Relaxed structures: Pm-3m YB6(110) on Pm-3m FeRh(110)

1 cell of YB6(110) on 2 of FeRh(110), with [001] along [1-10]; the film is strained by +3.3% and +3.3% in the plane and −2.4% along its normal. The learned potential PET-MAD placed the film on the substrate, for up to three pairs of terminations. DFT then relaxed up to 6 Å on each side of the interface, with the rest of the substrate held and the rest of the film rigid, and the same atoms of each slab alone.

The interface (24 B, 12 Fe, 12 Rh and 4 Y atoms), relaxed in r2SCAN+rVV10:
52
Lattice="0 4.2205 0 -5.9687 0 0 0 0 35.84" pbc="T T F"
Rh -4.477 0 6.597
Rh -1.492 0 6.597
Fe -2.984 2.11 6.597
Fe 0 2.11 6.597
Fe -2.984 0 8.707
Fe 0 0 8.707
Rh -4.477 2.11 8.707
Rh -1.492 2.11 8.707
Rh -4.477 0 10.817
Rh -1.492 0 10.817
Fe -2.984 2.11 10.817
Fe 0 2.11 10.817
Rh -4.48 2.114 12.906
Rh -1.49 2.114 12.913
Fe -2.98 0.004 12.953
Fe -0.003 0.004 12.958
Rh -1.489 0.006 15.05
Fe -5.942 2.115 15.008
Fe -3.015 2.115 14.983
Rh -4.474 0.005 15.073
Rh -1.523 2.118 16.903
Rh -4.456 2.118 17.053
Fe -5.916 0.008 17.388
Fe -2.942 0.009 17.503
B -4.396 1.299 19.093
B -4.397 2.943 19.092
Y -1.126 2.119 19.45
B -5.298 0.011 19.803
B -3.45 0.01 19.756
B -2.289 0.012 20.997
B -0.478 0.012 21.061
Y -4.191 2.133 21.667
B -1.409 1.269 21.932
B -1.408 2.977 21.933
B -2.306 0.013 22.765
B -0.555 0.015 22.802
B -3.538 0.014 23.848
B -5.281 0.016 23.867
B -4.394 1.28 24.73
B -4.396 2.97 24.732
Y -1.2 2.174 24.872
B -5.266 0.021 25.599
B -3.512 0.019 25.584
B -2.266 0.026 26.659
B -0.529 0.025 26.681
B -1.402 1.29 27.537
B -1.405 2.984 27.537
Y -4.379 2.138 27.704
B -2.259 0.025 28.446
B -0.553 0.027 28.459
B -5.125 0.025 29.231
B -3.651 0.027 29.226

The strained slab of Pm-3m YB6(110) alone (24 B and 4 Y atoms), relaxed in r2SCAN+rVV10:
28
Lattice="0 4.2205 0 -5.9687 0 0 0 0 23.04" pbc="T T F"
B -4.229 1.324 6.519
B -4.228 2.882 6.521
Y -1.534 2.103 6.663
B -3.317 4.214 6.942
B -5.165 4.214 6.987
B -2.187 4.215 8.219
B -0.372 4.214 8.205
B -1.293 1.252 9.124
Y -4.476 2.099 9.114
B -1.292 2.958 9.124
B -2.192 4.215 9.966
B -0.424 4.216 9.975
B -5.173 4.217 11.068
B -3.417 4.216 11.058
B -4.296 1.261 11.933
B -4.297 2.951 11.935
Y -1.101 2.154 12.076
B -5.168 0.002 12.803
B -3.413 4.22 12.788
B -2.168 0.007 13.863
B -0.431 0.006 13.885
B -1.304 1.271 14.74
B -1.306 2.965 14.74
Y -4.281 2.119 14.908
B -2.16 0.006 15.65
B -0.455 0.008 15.662
B -5.027 0.006 16.434
B -3.553 0.008 16.429

The interface (24 B, 12 Fe, 12 Rh and 4 Y atoms), relaxed in r2SCAN+rVV10:
52
Lattice="0 4.2205 0 -5.9687 0 0 0 0 35.84" pbc="T T F"
Rh -4.477 0 6.752
Rh -1.492 0 6.752
Fe -2.984 2.11 6.752
Fe 0 2.11 6.752
Fe -2.984 0 8.862
Fe 0 0 8.862
Rh -4.477 2.11 8.862
Rh -1.492 2.11 8.862
Rh -4.477 0 10.973
Rh -1.492 0 10.973
Fe -2.984 2.11 10.973
Fe 0 2.11 10.973
Rh -4.48 2.103 13.075
Rh -1.488 2.103 13.075
Fe -2.985 4.209 13.116
Fe 0 4.212 13.065
Fe -5.968 2.099 15.212
Fe -2.985 2.087 15.183
Rh -4.524 4.213 15.179
Rh -1.445 4.213 15.178
Rh -4.445 2.111 17.207
Rh -1.52 2.113 17.206
Fe -2.984 4.139 17.166
Fe 0 0.003 17.712
B -3.821 0.795 18.819
B -2.138 0.795 18.816
B -5.089 0.6 19.884
B -0.87 0.599 19.882
Y -2.968 2.976 20.3
B -5.965 1.814 20.81
B -5.965 3.502 20.755
B -5.093 0.522 21.632
B -0.874 0.524 21.632
B -3.854 0.455 22.715
B -2.113 0.454 22.713
B -2.985 1.702 23.588
Y -5.91 2.568 23.623
B -2.983 3.394 23.573
B -3.871 0.429 24.453
B -2.118 0.435 24.455
B -5.098 0.43 25.541
B -0.898 0.431 25.542
Y -2.676 2.548 26.319
B -0.011 1.694 26.367
B -0.012 3.387 26.366
B -5.124 0.431 27.283
B -0.92 0.433 27.31
B -2.156 0.43 28.442
B -3.97 0.43 28.521
Y -5.623 2.543 28.779
B -3.04 1.766 28.922
B -3.041 3.315 28.923

The strained slab of Pm-3m YB6(110) alone (24 B and 4 Y atoms), relaxed in r2SCAN+rVV10:
28
Lattice="0 4.2205 0 -5.9687 0 0 0 0 23.04" pbc="T T F"
B -3.752 0.803 6.547
B -2.261 0.803 6.545
B -5.123 0.802 7.363
B -0.891 0.802 7.364
Y -2.995 2.915 8.075
B -0.022 2.063 8.267
B -0.022 3.76 8.267
B -5.115 0.801 9.132
B -0.904 0.802 9.134
B -3.886 0.802 10.23
B -2.134 0.801 10.232
Y -5.925 2.909 11.028
B -3.014 2.064 11.095
B -3.013 3.76 11.095
B -3.902 0.799 11.968
B -2.15 0.805 11.971
B -5.13 0.8 13.056
B -0.929 0.8 13.057
Y -2.708 2.918 13.834
B -0.042 2.064 13.883
B -0.043 3.756 13.882
B -5.156 0.801 14.798
B -0.951 0.802 14.825
B -4.002 0.799 16.036
B -2.188 0.8 15.957
Y -5.655 2.913 16.294
B -3.071 2.136 16.438
B -3.072 3.684 16.439
